Relaxed point defects in LiNd5S8 (I-4)

Each is one defect in a periodic cell, named by the atoms that it adds and removes. Nearby atoms may have rearranged, and its site needn't be the most stable one. Unless it was free, the lattice is the bulk crystal's, which may come from another functional.

Zr in place of one Nd atom (Li4Nd19S32Zr, charge -1, atomic moments summing to 1.2 μB), relaxed in r2SCAN:
56
Lattice="-8.534 8.534 0 8.534 8.534 0 0 8.534 -8.6207" pbc="T T T"
S 2.755 16.384 -8.185
S -5.863 16.476 -8.199
S -2.749 17.679 -8.208
S 5.765 17.765 -8.199
Nd 3.034 10.674 -7.485
Nd -3.029 14.918 -7.478
Nd 5.473 15.051 -7.521
Nd 3.074 19.097 -7.503
S -5.769 13.393 -6.974
S -2.798 20.759 -6.972
S -2.436 12.242 -6.926
S 2.403 13.344 -6.903
Nd 0 21.33 -6.457
S -0.613 7.016 -5.939
S 0.619 10.184 -5.925
Zr -0.038 12.837 -5.887
S -0.626 15.459 -5.941
S 0.625 18.592 -5.934
Nd -2.093 9.734 -5.455
Nd 2.099 15.846 -5.448
Nd -6.367 15.973 -5.418
Nd -2.15 18.123 -5.442
S 4.85 15.483 -4.753
S -4.826 10.133 -4.731
S 3.689 10.108 -4.721
Li 4.615 12.745 -4.686
S -3.669 15.508 -4.723
Li -4.47 12.772 -4.453
S 6.983 12.181 -3.909
S -6.991 13.415 -3.904
S -1.555 12.157 -3.796
S 1.454 13.444 -3.785
Nd -1.156 6.374 -3.243
Nd -7.383 10.675 -3.234
Nd 1.143 10.707 -3.2
Nd -1.125 14.885 -3.207
S 1.557 7.908 -2.694
S -1.552 9.155 -2.685
S 1.566 16.437 -2.702
S -1.562 17.69 -2.704
Nd -4.267 8.535 -2.128
Nd 4.269 8.537 -2.14
S -3.632 5.821 -1.581
S 3.625 11.249 -1.569
S -4.907 11.261 -1.589
S -3.634 14.351 -1.569
Nd -2.072 3.192 -1.066
Nd 2.069 5.337 -1.063
Nd -2.138 11.722 -1.066
Nd 2.146 13.888 -1.087
S 0.599 2.645 -0.544
S -0.596 5.896 -0.535
Li -0.204 8.491 -0.446
S 0.58 11.234 -0.394
S -0.583 14.356 -0.388
Li -8.267 8.599 -0.329

Zr in place of one Nd atom (Li4Nd19S32Zr, atomic moments summing to 0.6 μB), loosely relaxed in r2SCAN:
56
Lattice="-8.534 8.534 0 8.534 8.534 0 0 8.534 -8.6207" pbc="T T T"
S -5.883 16.48 -8.179
S 2.682 16.469 -8.216
S -2.779 17.678 -8.182
S 5.77 17.677 -8.165
Nd 3.165 10.656 -7.484
Nd 5.367 14.945 -7.487
Nd -3.168 14.966 -7.496
Nd 3.172 19.173 -7.515
S -2.746 12.168 -7.02
S -5.852 13.414 -6.994
S 2.682 13.44 -6.961
S -2.688 20.678 -7.04
Nd -0.027 12.765 -6.369
Nd -0.027 21.386 -6.403
S 0.631 18.663 -5.958
S -0.685 7.018 -5.893
S -0.656 15.49 -5.875
S 0.72 10.14 -5.626
Nd 2.106 7.459 -5.395
Nd -2.139 9.675 -5.373
Nd 2.12 15.978 -5.446
Nd -2.127 18.174 -5.425
S -4.897 10.056 -4.729
S 3.717 10.152 -4.665
S 4.808 15.481 -4.711
S -3.707 15.576 -4.738
Li -4.219 12.819 -4.495
Li 4.241 12.94 -4.105
S 6.989 12.184 -3.884
S -1.796 12.265 -3.94
S -7.018 13.452 -3.865
S 1.477 13.233 -3.81
Nd -1.174 6.379 -3.174
Nd -7.417 10.7 -3.199
Nd -1.196 14.875 -3.18
Zr 1.593 10.636 -3.142
S 1.472 8.019 -2.709
S -1.656 9.134 -2.661
S 1.495 16.385 -2.707
S -1.533 17.698 -2.654
Nd -4.331 8.523 -2.123
Nd 4.233 8.563 -2.14
S -3.65 5.821 -1.598
S -4.935 11.257 -1.591
S 3.702 11.309 -1.631
S -3.657 14.371 -1.582
Nd -2.097 11.642 -1.173
Nd 2.107 5.385 -1.085
Nd 6.465 11.664 -1.079
Nd 2.09 13.864 -1.122
S 0.688 11.131 -0.713
Li 0.08 8.595 -0.517
S -0.602 5.819 -0.404
S -0.601 14.291 -0.402
Li 0.144 17.017 -0.414
S 0.61 2.663 -0.35

Zr in place of one Nd atom (Li8Nd39S64Zr, charge +1), relaxed in r2SCAN:
112
Lattice="8.534 8.534 -8.6207 8.534 8.534 8.6207 8.534 -8.534 -8.6207" pbc="T T T"
S 17.776 1.597 -14.329
Nd 14.924 1.108 -14.012
S 13.366 -1.572 -13.358
S 15.805 3.574 -12.459
Zr 18.408 2.271 -11.872
S 15.447 0.581 -11.295
Nd 12.76 -0.008 -10.753
S 13.42 -2.734 -10.232
S 12.146 2.722 -10.236
S 13.439 5.816 -10.228
S 21.969 5.804 -10.239
Nd 14.963 3.112 -9.774
Nd 10.633 -3.156 -9.728
Nd 10.654 5.357 -9.73
Nd 19.173 5.368 -9.734
S 17.728 2.606 -9.343
Li 17.077 0.026 -9.171
S 9.132 -5.861 -8.982
S 9.13 2.733 -9.027
S 16.464 5.753 -9.028
Li 17.052 8.518 -8.619
S 11.223 -0.591 -8.217
S 14.303 0.611 -8.204
S 11.233 7.942 -8.193
S 19.76 7.916 -8.217
Nd 13.926 -2.107 -7.513
Nd 11.688 2.124 -7.506
Nd 13.897 6.413 -7.494
Nd 22.449 6.432 -7.509
S 11.258 -3.615 -7.015
S 14.367 3.613 -7.028
S 11.256 4.912 -6.984
S 19.747 4.869 -7.026
Nd 8.527 4.281 -6.461
Nd 8.562 -4.281 -6.444
Nd 17.042 4.294 -6.404
S 17.704 1.585 -5.968
S 7.913 -1.586 -5.875
S 9.167 1.554 -5.924
S 7.881 7.01 -5.919
S 16.4 6.994 -5.912
S 17.69 10.075 -5.92
Nd 10.702 -1.088 -5.452
Nd 6.373 1.118 -5.416
Nd 14.918 1.106 -5.44
Nd 19.203 7.422 -5.426
Nd 10.662 7.457 -5.404
Nd 14.906 9.661 -5.414
S 4.853 -1.56 -4.719
S 13.403 -1.533 -4.725
S 12.192 1.547 -4.717
S 13.38 7.022 -4.709
S 12.167 10.131 -4.663
S 20.727 10.091 -4.724
Li 12.783 4.278 -4.297
Li 21.312 4.254 -4.322
Li 12.858 12.817 -4.181
S 10.27 -3.824 -3.873
S 6.979 3.647 -3.908
S 15.507 3.663 -3.88
S 18.599 4.871 -3.895
S 15.512 12.195 -3.896
S 10.053 4.931 -3.849
Nd 7.361 -2.157 -3.168
Nd 9.653 2.155 -3.198
Nd 18.171 2.163 -3.203
Nd 7.354 6.364 -3.212
Nd 15.937 6.384 -3.176
Nd 18.175 10.679 -3.188
S 10.061 -0.692 -2.729
S 6.978 0.635 -2.684
S 15.522 0.642 -2.682
S 18.583 7.882 -2.704
S 10.042 8.128 -2.734
S 15.52 9.183 -2.688
Nd 12.79 -0.006 -2.157
Nd 4.25 -0.001 -2.141
Nd 12.808 8.525 -2.139
S 12.147 11.244 -1.668
S 3.61 2.72 -1.619
S 12.153 2.721 -1.615
S 13.432 5.806 -1.604
Nd 14.95 3.146 -1.078
Nd 6.413 3.15 -1.12
Nd 10.639 5.364 -1.088
Nd 14.965 11.686 -1.109
S 9.133 2.731 -0.415
S 7.932 5.839 -0.437
S 16.455 5.799 -0.395
S 16.47 14.361 -0.414
Li 17.066 8.539 -0.008
S 5.798 0.6 0.426
S 14.307 0.619 0.43
S 11.261 7.914 0.392
S 14.348 9.14 0.422
Nd 3.16 2.12 1.113
Nd 11.673 2.083 1.108
Nd 13.933 6.417 1.127
Nd 11.676 10.633 1.097
S 5.814 3.625 1.602
S 11.265 4.894 1.639
S 14.334 12.164 1.607
S 14.363 3.627 1.673
Nd 8.52 4.267 2.164
S 7.888 6.983 2.7
Nd 10.667 7.449 3.176
S 12.18 10.073 3.888
Li 12.439 4.286 3.987
S 10.057 4.87 4.722
Nd 7.402 6.376 5.416
S 10.061 7.899 5.931
Li 8.623 8.447 8.26

Zr in place of one Nd atom (Li4Nd19S32Zr, charge +1), relaxed in HSE06:
56
Lattice="-8.534 8.534 0 8.534 8.534 0 0 8.534 -8.6207" pbc="T T T"
S -5.856 16.469 -8.176
S 2.72 16.451 -8.227
S -2.785 17.679 -8.154
S 5.757 17.702 -8.171
Nd 3.181 10.645 -7.508
Nd -3.133 14.963 -7.482
Nd 5.376 14.959 -7.5
Nd 3.151 19.147 -7.525
S -2.688 12.173 -6.959
S -5.856 13.391 -6.988
S 2.713 13.435 -6.998
S -2.666 20.694 -7.041
Nd 0.028 12.787 -6.442
Nd -0.028 21.397 -6.379
S -0.665 7.019 -5.872
S 0.62 18.679 -5.943
S -0.623 15.449 -5.833
S 0.71 10.138 -5.703
Nd 2.151 15.98 -5.461
Nd 2.12 7.502 -5.397
Nd -2.147 9.648 -5.365
Nd -2.142 18.215 -5.411
S -4.892 10.094 -4.733
S 3.652 10.125 -4.66
S 4.832 15.535 -4.73
S -3.694 15.556 -4.729
Li -4.685 12.837 -4.611
Li 4.321 12.806 -4.115
S 6.985 12.186 -3.857
S -1.237 12.085 -3.822
S 1.742 13.258 -3.845
S -7.041 13.481 -3.839
Zr 1.345 10.826 -3.252
Nd -1.199 6.372 -3.18
Nd -7.428 10.693 -3.194
Nd -1.194 14.893 -3.169
S 1.514 8.159 -2.742
S 1.5 16.378 -2.731
S -1.549 17.704 -2.667
S -1.68 9.098 -2.641
Nd -4.331 8.508 -2.122
Nd 4.27 8.539 -2.139
S -3.646 5.807 -1.564
S -4.93 11.235 -1.595
S 3.622 11.244 -1.641
S -3.632 14.359 -1.602
Nd 2.117 5.369 -1.067
Nd -2.098 11.616 -1.147
Nd 6.444 11.662 -1.051
Nd 2.112 13.88 -1.089
S 0.667 11.163 -0.734
Li 0 8.565 -0.563
S 0.604 2.703 -0.375
S -0.587 5.829 -0.424
S -0.586 14.303 -0.404
Li 0.084 16.944 -0.364

Zr in place of one Nd atom (Li4Nd19S32Zr, atomic moments summing to 0.6 μB), relaxed in HSE06:
56
Lattice="-8.534 8.534 0 8.534 8.534 0 0 8.534 -8.6207" pbc="T T T"
S -5.873 16.479 -8.17
S 2.691 16.474 -8.204
S -2.79 17.679 -8.166
S 5.763 17.685 -8.144
Nd 3.159 10.654 -7.496
Nd -3.154 14.969 -7.501
Nd 5.372 14.957 -7.493
Nd 3.167 19.166 -7.513
S -2.668 20.687 -7.059
S -2.723 12.176 -7.028
S -5.873 13.401 -7.011
S 2.669 13.433 -6.979
Nd -0.016 12.772 -6.355
Nd -0.031 21.385 -6.388
S -0.682 6.999 -5.876
S -0.654 15.479 -5.856
S 0.627 18.678 -5.934
S 0.715 10.147 -5.618
Nd -2.154 9.678 -5.36
Nd -6.428 15.982 -5.403
Nd 2.128 15.964 -5.444
Nd -2.124 18.191 -5.42
S -3.708 15.587 -4.757
S -4.903 10.049 -4.738
S 3.716 10.139 -4.668
S 4.804 15.485 -4.724
Li -4.223 12.822 -4.493
Li 4.241 12.935 -4.107
S 6.994 12.187 -3.867
S -1.797 12.267 -3.933
S -7.025 13.457 -3.853
S 1.475 13.245 -3.8
Nd -1.185 6.376 -3.179
Nd -7.41 10.71 -3.204
Nd -1.212 14.868 -3.181
Zr 1.605 10.651 -3.148
S 1.498 8.031 -2.728
S -1.683 9.12 -2.664
S 1.507 16.398 -2.722
S -1.55 17.69 -2.669
Nd -4.336 8.522 -2.121
Nd 4.245 8.561 -2.133
S -3.66 5.835 -1.583
S -4.932 11.243 -1.582
S 3.711 11.289 -1.616
S -3.665 14.39 -1.568
Nd -2.098 11.626 -1.176
Nd 2.108 5.398 -1.078
Nd 6.476 11.649 -1.074
Nd 2.083 13.868 -1.129
S 0.688 11.133 -0.728
Li 0.084 8.587 -0.527
S 0.613 2.672 -0.367
S -0.603 5.809 -0.424
S -0.6 14.278 -0.414
Li 0.144 17.015 -0.417

Zr in place of one Nd atom (Li4Nd19S32Zr, charge -1, atomic moments summing to 1.2 μB), relaxed in HSE06:
56
Lattice="-8.534 8.534 0 8.534 8.534 0 0 8.534 -8.6207" pbc="T T T"
S -5.876 16.497 -8.161
S 2.731 16.465 -8.186
S -2.788 17.666 -8.16
S 5.795 17.679 -8.137
Nd 3.179 10.648 -7.522
Nd -3.196 14.949 -7.478
Nd 5.384 14.965 -7.51
Nd 3.18 19.176 -7.484
S -2.652 20.698 -7.066
S -2.704 12.169 -7.039
S -5.869 13.416 -7.034
S 2.69 13.425 -6.992
Nd -0.006 12.777 -6.352
Nd 0.005 21.385 -6.411
S -0.673 6.992 -5.867
S -0.679 15.491 -5.864
S 0.645 18.677 -5.919
S 0.697 10.156 -5.638
Nd 2.095 7.526 -5.37
Nd -2.135 9.695 -5.355
Nd 2.126 15.94 -5.437
Nd -2.112 18.189 -5.427
S -4.898 9.991 -4.727
S 3.766 10.165 -4.728
S 4.8 15.416 -4.737
S -3.729 15.58 -4.734
Li 4.258 12.848 -4.509
Li -4.239 12.968 -4.075
S 7.018 12.186 -3.878
S -1.809 12.265 -3.918
S 1.425 13.325 -3.87
S -6.992 13.452 -3.843
Nd -1.2 6.367 -3.175
Nd -7.387 10.708 -3.208
Zr 1.652 10.714 -3.174
Nd -1.187 14.873 -3.175
S 1.494 8.03 -2.706
S -1.715 9.083 -2.66
S 1.502 16.394 -2.715
S -1.541 17.69 -2.67
Nd 4.244 8.574 -2.152
Nd -4.351 8.492 -2.108
S -3.667 5.818 -1.559
S -4.903 11.244 -1.607
S 3.721 11.275 -1.593
S -3.667 14.383 -1.585
Nd -2.049 11.6 -1.167
Nd 2.074 13.739 -1.188
Nd 2.095 5.443 -1.082
Nd 6.472 11.651 -1.086
Li 0.047 8.588 -0.574
S 0.679 11.094 -0.647
S 0.624 2.684 -0.391
S -0.609 5.819 -0.42
S -0.59 14.272 -0.423
Li 0.162 17.025 -0.44

One interstitial H atom (HLi4Nd20S32, charge +1), loosely relaxed in r2SCAN:
57
Lattice="-8.534 8.534 0 8.534 8.534 0 0 8.534 -8.6207" pbc="T T T"
Li 0.015 8.615 -8.616
S -5.822 16.464 -8.212
S 2.644 16.525 -8.202
Li -0.178 16.61 -8.178
S -2.715 17.655 -8.206
S 5.8 17.659 -8.202
Nd 3.144 10.65 -7.503
Nd -3.211 14.947 -7.494
Nd 5.358 14.938 -7.497
Nd 3.28 19.199 -7.418
S -2.731 12.157 -7.005
S -5.836 13.435 -7.007
S 2.709 13.465 -7.013
S -2.738 20.685 -7.014
Nd -0.011 12.812 -6.489
Nd -0.025 21.352 -6.409
S 0.634 10.078 -5.976
S 0.645 18.633 -5.962
S -0.655 7 -5.937
S -0.656 15.535 -5.927
Nd -2.147 9.638 -5.419
Nd -6.386 15.955 -5.422
Nd 2.159 15.961 -5.411
Nd -2.168 18.2 -5.423
S -4.856 10.082 -4.681
S 3.651 10.101 -4.719
S -3.672 15.534 -4.721
S 4.869 15.533 -4.724
Li -4.29 12.835 -4.333
Li 4.263 12.806 -4.348
S -1.554 12.205 -3.914
S 6.974 12.206 -3.895
S -7.007 13.415 -3.898
S 1.543 13.417 -3.911
Nd 1.082 10.696 -3.302
Nd -1.115 6.402 -3.2
Nd -7.453 10.684 -3.202
Nd -1.112 14.914 -3.189
S 1.52 7.913 -2.709
S -1.556 9.196 -2.69
S 1.529 16.433 -2.69
S -1.566 17.712 -2.684
Nd -4.267 8.535 -2.157
Nd 4.236 8.55 -2.152
S -3.612 5.82 -1.628
S -4.958 11.253 -1.618
S 3.573 11.256 -1.575
S -3.637 14.359 -1.615
Nd -2.235 11.685 -1.156
Nd 2.109 5.397 -1.127
Nd 6.398 11.684 -1.126
Nd 2.161 13.951 -1.143
S 0.543 11.387 -0.455
S 0.585 2.735 -0.425
S -0.621 5.789 -0.403
H 1.005 10.097 -0.416
S -0.593 14.211 -0.43

One interstitial H atom (HLi8Nd40S64, charge -1), relaxed in r2SCAN:
113
Lattice="8.534 8.534 -8.6207 8.534 8.534 8.6207 8.534 -8.534 -8.6207" pbc="T T T"
S 17.712 1.55 -14.557
Nd 14.935 1.072 -14.025
S 13.404 -1.562 -13.344
Li 12.818 4.265 -12.93
S 15.537 3.659 -12.503
Nd 18.19 2.134 -11.821
S 15.565 0.593 -11.312
Nd 12.849 -0.024 -10.767
S 13.454 5.831 -10.256
S 13.485 -2.725 -10.213
S 12.179 2.709 -10.236
S 21.96 5.829 -10.238
Nd 10.66 5.409 -9.769
Nd 10.672 -3.152 -9.728
Nd 14.96 3.143 -9.733
Nd 19.179 5.395 -9.732
S 9.148 -5.8 -9.047
S 9.13 2.71 -9.033
S 17.672 2.722 -9.039
S 16.466 5.817 -9.036
Li 8.538 -8.52 -8.622
Li 8.534 -0.016 -8.621
Li 17.075 8.54 -8.569
S 11.258 -0.599 -8.199
S 14.346 0.612 -8.186
S 19.796 7.927 -8.186
S 11.268 7.959 -8.228
Nd 13.92 -2.108 -7.466
Nd 11.698 2.119 -7.506
Nd 13.921 6.425 -7.522
Nd 22.441 6.42 -7.51
S 11.279 4.918 -7.099
S 11.256 -3.622 -6.995
S 14.358 3.635 -7.006
S 19.784 4.903 -7.006
Nd 8.54 -4.267 -6.459
Nd 8.533 4.267 -6.512
Nd 17.072 4.269 -6.46
S 7.895 -1.549 -5.938
S 9.18 1.559 -5.911
S 17.701 1.558 -5.924
S 7.89 6.978 -5.914
S 16.438 6.982 -5.926
S 17.72 10.057 -5.829
Nd 6.376 1.112 -5.464
Nd 10.695 7.423 -5.463
Nd 10.672 -1.072 -5.407
Nd 14.912 1.115 -5.406
Nd 19.23 7.418 -5.404
Nd 14.918 9.635 -5.422
S 4.874 -1.544 -4.728
S 13.38 -1.533 -4.7
S 12.202 1.569 -4.721
S 13.415 6.99 -4.738
S 12.2 10.079 -4.729
S 20.76 10.072 -4.698
Li 12.787 -4.265 -4.313
Li 12.825 4.269 -4.341
S 6.824 3.647 -4.096
S 10.214 4.892 -4.083
S 10.073 -3.655 -3.882
S 15.518 3.668 -3.891
S 18.618 4.869 -3.889
S 15.51 12.211 -3.897
Nd 7.421 -2.13 -3.199
Nd 18.206 2.157 -3.196
Nd 9.554 2.302 -3.166
Nd 7.512 6.226 -3.17
Nd 15.94 6.378 -3.194
Nd 18.218 10.676 -3.158
S 10.049 -0.591 -2.695
S 6.994 0.684 -2.72
S 15.51 0.655 -2.677
S 10.08 7.853 -2.718
S 18.634 7.882 -2.676
S 15.512 9.16 -2.696
Nd 4.293 0.044 -2.152
H 8.519 4.258 -2.156
Nd 12.778 8.493 -2.15
Nd 12.762 0.029 -2.147
S 12.121 2.728 -1.595
S 3.679 2.757 -1.616
S 13.392 5.776 -1.615
S 12.152 11.239 -1.636
Nd 14.947 11.66 -1.153
Nd 6.577 3.249 -1.146
Nd 14.936 3.153 -1.107
Nd 10.498 5.288 -1.139
S 16.458 5.801 -0.425
S 16.477 14.361 -0.412
S 9.165 2.579 -0.218
S 7.916 5.969 -0.222
Li 8.518 8.519 0.001
S 5.836 0.597 0.415
S 14.351 0.605 0.422
S 11.24 7.935 0.414
S 14.339 9.111 0.391
Nd 3.191 2.133 1.099
Nd 13.881 6.403 1.099
Nd 11.679 10.645 1.095
Nd 11.691 2.111 1.155
S 14.322 12.151 1.513
S 5.828 3.621 1.597
S 14.355 3.625 1.626
S 11.248 4.916 1.601
Nd 8.537 4.268 2.215
S 7.887 7.011 2.793
Nd 10.687 7.438 3.199
S 12.19 10.074 3.877
Li 12.816 12.791 4.265
S 10.097 4.858 4.727
Nd 7.389 6.393 5.463
S 10.095 7.908 5.927

One interstitial H atom (HLi8Nd40S64, atomic moments summing to 0.6 μB), relaxed in r2SCAN:
113
Lattice="8.534 8.534 -8.6207 8.534 8.534 8.6207 8.534 -8.534 -8.6207" pbc="T T T"
S 17.709 1.544 -14.555
Nd 14.921 1.093 -14.04
S 13.406 -1.558 -13.342
Li 12.804 4.263 -12.932
Li 21.325 4.264 -12.932
S 15.524 3.656 -12.518
Nd 18.183 2.145 -11.821
S 15.536 0.615 -11.315
Nd 12.813 -0.011 -10.772
S 13.467 -2.728 -10.226
S 12.164 2.713 -10.236
S 13.441 5.818 -10.248
S 21.968 5.814 -10.236
Nd 10.648 5.387 -9.751
Nd 10.65 -3.159 -9.739
Nd 14.956 3.15 -9.739
Nd 19.175 5.378 -9.739
S 9.141 -5.812 -9.041
S 9.133 2.712 -9.036
S 17.671 2.717 -9.039
S 16.462 5.812 -9.037
Li 17.056 -0.005 -8.651
Li 17.059 8.519 -8.595
S 11.252 -0.609 -8.209
S 14.341 0.601 -8.205
S 11.256 7.939 -8.224
S 19.789 7.924 -8.203
Nd 13.904 -2.114 -7.483
Nd 11.685 2.109 -7.509
Nd 13.918 6.419 -7.517
Nd 22.446 6.416 -7.508
S 11.252 -3.626 -7.005
S 14.345 3.622 -7.011
S 11.26 4.909 -7.039
S 19.787 4.903 -7.009
Nd 8.531 -4.27 -6.467
Nd 8.53 4.264 -6.499
Nd 17.066 4.264 -6.465
S 7.889 -1.551 -5.934
S 17.703 1.545 -5.928
S 9.172 1.552 -5.919
S 7.891 6.978 -5.921
S 16.429 6.983 -5.926
S 17.711 10.069 -5.896
Nd 6.372 1.097 -5.455
Nd 10.69 7.428 -5.451
Nd 10.677 -1.102 -5.419
Nd 14.908 1.109 -5.42
Nd 19.225 7.414 -5.417
Nd 14.911 9.638 -5.427
S 4.871 -1.547 -4.728
S 13.389 -1.545 -4.713
S 12.191 1.552 -4.721
S 13.406 6.986 -4.733
S 12.193 10.078 -4.73
S 20.741 10.073 -4.712
Li 12.806 4.238 -4.328
S 6.893 3.667 -4.014
S 10.147 4.862 -4
S 10.074 -3.664 -3.898
S 15.519 3.658 -3.9
S 18.615 4.866 -3.9
S 15.513 12.198 -3.9
Nd 7.415 -2.151 -3.2
Nd 9.619 2.192 -3.188
Nd 18.187 2.152 -3.198
Nd 7.441 6.329 -3.193
Nd 15.947 6.371 -3.198
Nd 18.194 10.679 -3.183
S 10.063 -0.624 -2.696
S 15.513 0.64 -2.69
S 6.99 0.668 -2.711
S 10.075 7.861 -2.71
S 18.619 7.885 -2.69
S 15.519 9.165 -2.7
Nd 4.273 0.012 -2.158
Nd 12.784 0.004 -2.152
H 8.491 4.247 -2.16
Nd 12.793 8.518 -2.159
S 3.647 2.733 -1.623
S 12.132 2.721 -1.606
S 13.415 5.795 -1.622
S 12.156 11.245 -1.626
Nd 6.464 3.179 -1.126
Nd 14.95 3.151 -1.117
Nd 10.598 5.347 -1.125
Nd 14.95 11.673 -1.131
S 16.458 5.807 -0.42
S 16.465 14.348 -0.416
S 9.132 2.641 -0.309
S 7.934 5.898 -0.308
Li 17.066 0.001 -0.007
Li 17.065 8.523 -0.005
S 5.821 0.6 0.405
S 14.345 0.601 0.412
S 11.244 7.925 0.403
S 14.341 9.12 0.394
Nd 3.163 2.119 1.101
Nd 11.693 2.106 1.137
Nd 13.9 6.408 1.103
Nd 11.678 10.64 1.103
S 5.817 3.622 1.602
S 14.344 3.619 1.615
S 11.245 4.906 1.605
S 14.335 12.149 1.577
Nd 8.531 4.264 2.19
S 7.886 6.992 2.726
Nd 10.687 7.425 3.191
S 12.192 10.076 3.888
Li 12.797 12.797 4.286
S 10.083 4.863 4.721
Nd 7.403 6.381 5.436
S 10.082 7.894 5.919

One interstitial H atom (HLi4Nd20S32, charge +1), loosely relaxed in HSE06:
57
Lattice="-8.534 8.534 0 8.534 8.534 0 0 8.534 -8.6207" pbc="T T T"
Li 0.016 8.62 -8.612
S -5.812 16.464 -8.201
S 2.651 16.527 -8.186
Li -0.178 16.599 -8.162
S -2.72 17.657 -8.194
S 5.792 17.662 -8.188
Nd 3.135 10.646 -7.507
Nd 5.366 14.945 -7.5
Nd -3.204 14.953 -7.497
Nd 3.276 19.197 -7.419
S -2.719 12.16 -7.02
S -5.847 13.429 -7.023
S 2.696 13.457 -7.028
S -2.719 20.692 -7.027
Nd -0.011 12.813 -6.498
Nd -0.018 21.351 -6.408
S 0.627 10.094 -5.964
S -0.649 6.984 -5.921
S -0.649 15.516 -5.908
S 0.638 18.645 -5.943
Nd -2.152 9.644 -5.412
Nd -6.381 15.94 -5.42
Nd 2.165 15.945 -5.407
Nd -2.177 18.207 -5.417
S -4.856 10.076 -4.694
S 3.647 10.095 -4.731
S -3.675 15.541 -4.733
S 4.871 15.538 -4.738
Li 4.262 12.803 -4.351
Li -4.291 12.835 -4.333
S -1.544 12.203 -3.907
S 6.984 12.207 -3.886
S -7.012 13.415 -3.886
S 1.536 13.415 -3.9
Nd 1.091 10.702 -3.314
Nd -1.121 6.399 -3.2
Nd -7.446 10.691 -3.203
Nd -1.122 14.907 -3.191
S 1.539 7.924 -2.727
S -1.571 9.195 -2.702
S 1.544 16.438 -2.703
S -1.582 17.705 -2.697
Nd -4.266 8.535 -2.162
Nd 4.236 8.553 -2.152
S -3.618 5.835 -1.615
S -4.954 11.238 -1.605
S 3.578 11.242 -1.56
S -3.648 14.377 -1.599
Nd -2.242 11.685 -1.159
Nd 2.097 5.407 -1.122
Nd 6.406 11.676 -1.124
Nd 2.161 13.963 -1.139
S 0.517 11.384 -0.472
S 0.586 2.741 -0.438
S -0.624 5.782 -0.413
H 1.023 10.104 -0.416
S -0.591 14.202 -0.443

One interstitial H atom (HLi4Nd20S32, atomic moments summing to 0.6 μB), loosely relaxed in HSE06:
57
Lattice="-8.534 8.534 0 8.534 8.534 0 0 8.534 -8.6207" pbc="T T T"
Li -0.027 17.055 -8.593
S 2.729 16.445 -8.206
S -5.809 16.454 -8.201
S -2.726 17.649 -8.197
S 5.795 17.659 -8.207
Nd 3.157 10.629 -7.519
Nd -3.178 14.943 -7.517
Nd 5.369 14.944 -7.497
Nd 3.149 19.16 -7.504
S -2.724 12.15 -7.051
S -5.844 13.423 -7.019
S 2.706 13.422 -7.035
S -2.705 20.684 -7.033
Nd -0.004 12.792 -6.505
Nd -0.003 21.326 -6.441
S -0.65 6.969 -5.887
S 0.633 10.093 -5.907
S -0.646 15.486 -5.902
S 0.629 18.607 -5.895
Nd -2.163 9.632 -5.437
Nd -6.391 15.947 -5.422
Nd 2.151 15.935 -5.434
Nd -2.16 18.152 -5.419
S -4.879 10.055 -4.728
S 3.672 10.074 -4.733
S -3.681 15.52 -4.744
S 4.867 15.527 -4.734
Li 4.25 12.729 -4.329
Li -4.259 12.79 -4.337
S -1.629 12.193 -3.996
S 1.59 13.385 -3.973
S 6.989 12.179 -3.888
S -7.003 13.394 -3.885
Nd -1.132 6.363 -3.19
Nd -7.42 10.675 -3.19
Nd 1.089 10.707 -3.194
Nd -1.107 14.856 -3.202
S 1.552 7.903 -2.717
S -1.562 9.185 -2.705
S 1.553 16.398 -2.712
S -1.559 17.667 -2.703
Nd -4.266 8.526 -2.158
Nd 4.267 8.525 -2.168
H -0.052 12.761 -2.16
S -3.653 5.812 -1.607
S -4.893 11.231 -1.598
S 3.599 11.231 -1.601
S -3.612 14.346 -1.606
Nd 2.106 5.376 -1.126
Nd -2.087 11.685 -1.117
Nd 6.414 11.657 -1.128
Nd 2.076 13.895 -1.112
S 0.598 2.718 -0.436
S -0.607 5.799 -0.425
S 0.592 11.189 -0.335
S -0.597 14.403 -0.33
Li -0.024 17.032 -0.045

One interstitial H atom (HLi4Nd20S32, charge -1), relaxed in HSE06:
57
Lattice="-8.534 8.534 0 8.534 8.534 0 0 8.534 -8.6207" pbc="T T T"
Li -0.019 17.053 -8.563
S 2.733 16.447 -8.2
S -5.821 16.468 -8.19
S -2.719 17.628 -8.183
S 5.788 17.655 -8.208
Nd -3.218 14.934 -7.532
Nd 5.371 14.938 -7.496
Nd -5.338 19.172 -7.531
Nd 3.141 19.166 -7.507
S -2.746 12.151 -7.124
S 2.716 13.416 -7.09
S -2.687 20.678 -7.05
S -5.866 13.432 -7.027
Nd -0.014 12.787 -6.526
Nd -0.007 21.321 -6.418
S 0.643 10.113 -5.891
S -0.651 15.464 -5.89
S -0.643 6.982 -5.826
S 0.63 18.588 -5.832
Nd -2.157 9.637 -5.44
Nd 2.146 15.934 -5.431
Nd -6.398 15.987 -5.405
Nd -2.148 18.114 -5.41
S -3.696 15.511 -4.759
S -4.875 10.051 -4.73
S 3.691 10.084 -4.745
S 4.866 15.535 -4.739
Li 4.254 12.733 -4.359
Li -4.266 12.791 -4.37
S -1.724 12.167 -4.103
S 1.649 13.416 -4.063
S 6.981 12.185 -3.882
S -7.002 13.392 -3.877
Nd -1.153 6.375 -3.169
Nd -7.395 10.662 -3.171
Nd 1.014 10.823 -3.155
Nd -1.033 14.728 -3.176
S 1.54 7.943 -2.712
S -1.568 9.2 -2.698
S 1.565 16.386 -2.699
S -1.55 17.626 -2.705
Nd 4.268 8.517 -2.19
H -0.054 12.755 -2.16
Nd -4.263 8.53 -2.138
S -3.69 5.804 -1.612
S -4.852 11.244 -1.599
S 3.589 11.218 -1.615
S -3.596 14.351 -1.611
Nd -1.96 11.769 -1.156
Nd 2.12 5.397 -1.144
Nd 6.405 11.633 -1.148
Nd 1.97 13.835 -1.135
S 0.596 2.713 -0.442
S -0.601 5.805 -0.43
S 0.626 11.114 -0.233
S -0.617 14.478 -0.234
Li -0.029 17.037 -0.008
